Relaxed structures: R-3m CdCl2(0001) on R-3c TeO3(0001)

7 cells of CdCl2(0001) on 4 of TeO3(0001), with [1-540] along [11-20]; the film is strained by −3.9% and −3.9% in the plane and +4.2% along its normal. The learned potential PET-MAD placed the film on the substrate, for up to three pairs of terminations. DFT then relaxed up to 6 Å on each side of the interface, with the rest of the substrate held and the rest of the film rigid, and the same atoms of each slab alone.

The interface (28 Cd, 56 Cl, 108 O and 36 Te atoms), relaxed in r2SCAN+rVV10:
228
Lattice="-4.883 8.4577 0 -4.883 -8.4577 0 0 0 57.6" pbc="T T F"
O -5.442 -2.263 6.756
O -3 1.966 6.756
O -4.532 -7.328 7.127
O -2.09 -3.1 7.127
O -3.167 -3.913 7.324
O -0.726 0.316 7.324
Te -4.752 -2.859 8.306
Te -7.468 1.417 8.29
Te -2.31 1.37 8.306
Te -5.026 5.646 8.29
O -5.571 -4.357 9.161
O -8.053 -0.121 9.237
O -3.13 -0.128 9.161
O -5.611 4.107 9.237
O -5.755 1.49 9.316
O -3.314 5.719 9.316
O -3.31 -5.697 9.421
O -5.717 -1.55 9.377
O -0.869 -1.468 9.421
O -3.275 2.679 9.377
O -5.696 -6.952 9.49
O -3.254 -2.723 9.49
Te -7.309 -1.466 10.47
Te -4.868 2.763 10.47
Te -4.872 -5.608 10.565
Te -2.43 -1.379 10.565
O -4.137 -7.037 11.603
O -6.47 -5.543 11.585
O -4.028 -4.254 11.588
O -6.589 -2.865 11.564
O -1.696 -2.809 11.603
O -8.908 -1.317 11.556
O -4.029 -1.314 11.585
O -6.467 -0.102 11.551
O -1.586 -0.026 11.588
O -4.148 1.364 11.564
O -6.467 2.912 11.556
O -4.025 4.127 11.551
Te -9.749 0 12.707
Te -4.9 -0.001 12.706
Te -7.307 4.229 12.707
Te -2.459 4.228 12.706
O -5.761 -4.119 13.792
O -3.319 -2.929 13.792
O -5.57 -1.41 13.792
O -8.202 0.11 13.792
O -3.319 0.11 13.792
O -5.761 1.299 13.792
O -0.877 1.299 13.792
O -8.011 2.819 13.792
O -3.128 2.819 13.792
O -5.761 4.339 13.792
O -3.319 5.528 13.792
O -5.57 7.048 13.792
Te -4.883 -2.819 14.879
Te -7.325 1.41 14.879
Te -2.442 1.41 14.879
Te -4.883 5.639 14.879
O -4.006 -6.938 15.966
O -4.197 -4.229 15.966
O -6.447 -2.709 15.966
O -1.564 -2.709 15.966
O -4.005 -1.52 15.966
O -6.638 0 15.966
O -1.755 0 15.966
O -4.005 1.52 15.966
O -6.447 2.709 15.966
O -1.564 2.709 15.966
O -4.197 4.229 15.966
O -4.006 6.938 15.966
Te -4.883 -5.638 17.053
Te -7.325 -1.41 17.053
Te -2.442 -1.41 17.053
Te -4.883 2.819 17.053
O -5.57 -7.048 18.139
O -3.319 -5.528 18.139
O -5.761 -4.339 18.139
O -8.011 -2.819 18.139
O -3.128 -2.819 18.139
O -5.761 -1.299 18.139
O -0.878 -1.299 18.139
O -8.202 -0.11 18.139
O -3.319 -0.11 18.139
O -5.57 1.41 18.139
O -3.319 2.93 18.139
O -5.761 4.119 18.139
Te -2.442 -4.229 19.226
Te -4.883 0 19.226
Te 0 0 19.226
Te -2.442 4.229 19.226
O -4.005 -4.119 20.313
O -6.447 -2.929 20.313
O -4.197 -1.41 20.313
O -6.447 0.11 20.313
O -1.564 0.11 20.313
O -8.889 1.299 20.313
O -4.005 1.299 20.313
O -6.638 2.819 20.313
O -1.755 2.819 20.313
O -4.005 4.339 20.313
O -6.447 5.528 20.313
O -4.197 7.048 20.313
Te -4.874 -2.817 21.392
Te -7.335 1.418 21.431
Te -2.436 1.409 21.39
Te -4.888 5.624 21.437
O -5.604 -4.206 22.455
O -3.309 -2.752 22.512
O -8.179 -2.726 22.504
O -5.702 -1.475 22.487
O -0.909 -1.508 22.532
O -8.02 -0.013 22.515
O -3.153 0.001 22.453
O -5.769 1.516 22.51
O -0.862 1.46 22.492
O -3.298 2.726 22.456
O -3.372 -5.744 22.551
O -5.537 4.216 22.575
Te -5.005 -5.611 23.591
Te -7.257 -1.432 23.578
Te -2.517 -1.375 23.588
Te -4.789 2.74 23.647
O -6.532 -5.5 24.604
O -6.559 -2.827 24.647
O -8.932 -1.401 24.599
O -4.184 1.233 24.598
O -6.479 2.829 24.683
O -4.155 -6.932 24.823
O -4.099 -4.298 24.764
O -1.676 -2.726 24.788
O -3.95 -1.317 24.774
O -6.619 -0.106 24.785
O -1.621 -0.081 24.806
O -4.082 3.986 24.891
Te -9.699 -0.037 25.599
Te -7.309 4.218 25.587
Te -7.357 -4.008 25.993
Te -5.064 0.003 25.973
O -3.506 5.619 26.873
O -5.158 -1.47 26.992
O -5.47 1.425 26.975
O -6.261 -4.848 27.121
O -7.31 4.218 27.347
O -9.698 0.027 27.361
Cl -4.636 -3.377 29.647
Cl -7.435 -0.917 29.635
Cl -6.047 6.322 29.641
Cl -5.334 -6.959 29.717
Cl -3.897 0.29 29.676
Cl -6.715 2.653 29.719
Cl -3.265 3.861 29.702
Cd -5.332 -1.344 31.105
Cd -3.943 5.911 31.129
Cd -6.034 -4.947 31.205
Cd -2.547 -3.761 31.167
Cd -1.842 -0.14 31.215
Cd -8.118 1.061 31.223
Cd -4.628 2.277 31.248
Cl -3.935 -5.365 32.709
Cl -6.735 -2.924 32.666
Cl -3.263 -1.754 32.677
Cl -6.015 0.634 32.703
Cl -2.524 1.881 32.731
Cl -5.34 4.327 32.694
Cl -4.632 7.896 32.699
Cl -6.028 -4.968 35.696
Cl -2.541 -3.76 35.696
Cl -5.331 -1.344 35.696
Cl -1.843 -0.135 35.696
Cl -8.121 1.073 35.696
Cl -4.633 2.281 35.696
Cl -3.936 5.906 35.696
Cd -3.937 -5.371 37.213
Cd -6.727 -2.955 37.213
Cd -3.239 -1.746 37.213
Cd -6.029 0.67 37.213
Cd -2.541 1.878 37.213
Cd -5.332 4.295 37.213
Cd -4.634 7.92 37.213
Cl -5.332 -6.981 38.731
Cl -4.635 -3.356 38.731
Cl -7.425 -0.94 38.731
Cl -3.937 0.269 38.731
Cl -6.728 2.685 38.731
Cl -3.24 3.893 38.731
Cl -6.03 6.31 38.731
Cl -3.936 -5.371 41.729
Cl -6.726 -2.955 41.729
Cl -3.238 -1.746 41.729
Cl -6.028 0.67 41.729
Cl -2.541 1.878 41.729
Cl -5.331 4.295 41.729
Cl -4.633 7.92 41.729
Cd -5.332 -6.982 43.246
Cd -4.634 -3.357 43.246
Cd -7.424 -0.941 43.246
Cd -3.937 0.267 43.246
Cd -6.727 2.684 43.246
Cd -3.239 3.892 43.246
Cd -6.029 6.309 43.246
Cl -6.03 -4.967 44.764
Cl -2.542 -3.759 44.764
Cl -5.332 -1.342 44.764
Cl -1.845 -0.134 44.764
Cl -8.123 1.074 44.764
Cl -4.635 2.282 44.764
Cl -3.937 5.907 44.764
Cl -5.331 -6.983 47.77
Cl -4.634 -3.358 47.77
Cl -7.424 -0.942 47.77
Cl -3.936 0.266 47.77
Cl -6.726 2.683 47.77
Cl -3.239 3.891 47.77
Cl -6.029 6.308 47.77
Cd -6.029 -4.97 49.283
Cd -2.541 -3.762 49.283
Cd -5.332 -1.345 49.283
Cd -1.844 -0.137 49.283
Cd -8.122 1.071 49.283
Cd -4.634 2.28 49.283
Cd -3.936 5.904 49.283
Cl -3.937 -5.372 50.803
Cl -6.727 -2.956 50.803
Cl -3.239 -1.748 50.803
Cl -6.029 0.669 50.803
Cl -2.542 1.877 50.803
Cl -5.332 4.293 50.803
Cl -4.634 7.918 50.803

The strained slab of R-3m CdCl2(0001) alone (28 Cd and 56 Cl atoms), relaxed in r2SCAN+rVV10:
84
Lattice="-4.883 8.4577 0 -4.883 -8.4577 0 0 0 34.56" pbc="T T F"
Cl -5.332 -6.975 6.701
Cl -4.636 -3.35 6.7
Cl -7.426 -0.935 6.702
Cl -3.939 0.271 6.697
Cl -6.73 2.689 6.701
Cl -3.239 3.897 6.702
Cl -6.03 6.314 6.701
Cd -6.03 -4.962 8.223
Cd -2.543 -3.755 8.22
Cd -5.333 -1.338 8.221
Cd -1.845 -0.129 8.218
Cd -8.124 1.078 8.224
Cd -4.636 2.286 8.22
Cd -3.938 5.911 8.224
Cl -3.938 -5.365 9.736
Cl -6.728 -2.95 9.737
Cl -3.239 -1.741 9.732
Cl -6.032 0.676 9.735
Cl -2.543 1.884 9.733
Cl -5.333 4.299 9.734
Cl -4.637 7.925 9.734
Cl -6.029 -4.962 12.755
Cl -2.541 -3.754 12.755
Cl -5.332 -1.338 12.755
Cl -1.844 -0.129 12.755
Cl -8.122 1.079 12.755
Cl -4.634 2.287 12.755
Cl -3.936 5.912 12.755
Cd -3.937 -5.365 14.273
Cd -6.728 -2.949 14.273
Cd -3.24 -1.74 14.273
Cd -6.03 0.676 14.273
Cd -2.542 1.884 14.273
Cd -5.332 4.301 14.273
Cd -4.635 7.926 14.273
Cl -5.333 -6.975 15.791
Cl -4.636 -3.35 15.791
Cl -7.426 -0.934 15.791
Cl -3.938 0.275 15.791
Cl -6.728 2.691 15.791
Cl -3.24 3.899 15.791
Cl -6.031 6.316 15.791
Cl -3.936 -5.365 18.788
Cl -6.727 -2.949 18.788
Cl -3.239 -1.74 18.788
Cl -6.029 0.676 18.788
Cl -2.541 1.884 18.788
Cl -5.332 4.301 18.788
Cl -4.634 7.926 18.788
Cd -5.332 -6.976 20.306
Cd -4.635 -3.351 20.306
Cd -7.425 -0.935 20.306
Cd -3.937 0.273 20.306
Cd -6.728 2.69 20.306
Cd -3.24 3.898 20.306
Cd -6.03 6.315 20.306
Cl -6.031 -4.961 21.823
Cl -2.543 -3.753 21.823
Cl -5.333 -1.336 21.823
Cl -1.845 -0.128 21.823
Cl -8.124 1.08 21.823
Cl -4.636 2.288 21.823
Cl -3.938 5.913 21.823
Cl -5.332 -6.977 24.83
Cl -4.635 -3.352 24.83
Cl -7.425 -0.936 24.83
Cl -3.937 0.272 24.83
Cl -6.727 2.689 24.83
Cl -3.239 3.897 24.83
Cl -6.03 6.314 24.83
Cd -6.03 -4.964 26.343
Cd -2.542 -3.756 26.343
Cd -5.332 -1.339 26.343
Cd -1.844 -0.131 26.343
Cd -8.123 1.077 26.343
Cd -4.635 2.286 26.343
Cd -3.937 5.91 26.343
Cl -3.938 -5.366 27.863
Cl -6.728 -2.95 27.863
Cl -3.24 -1.742 27.863
Cl -6.03 0.675 27.863
Cl -2.542 1.883 27.863
Cl -5.333 4.299 27.863
Cl -4.635 7.924 27.863
